Relaxed crystal structures

ZnAlSbTe (Pmc21), relaxed in r2SCAN:
{"group": "Pmc2_1", "cell": {"a": 4.347, "b": 8.693, "c": 12.289}, "sites": [["Zn", "2a", 0, 0.7412, 0], ["Al", "2a", 0, 0.2537, 0.0029], ["Te", "2b", 0.5, 0.7532, 0.1276], ["Sb", "2b", 0.5, 0.2474, 0.1269], ["Zn", "2b", 0.5, 0.0056, 0.2529], ["Al", "2b", 0.5, 0.4988, 0.2503], ["Te", "2a", 0, 0.0002, 0.3802], ["Sb", "2a", 0, 0.5011, 0.3743]]}
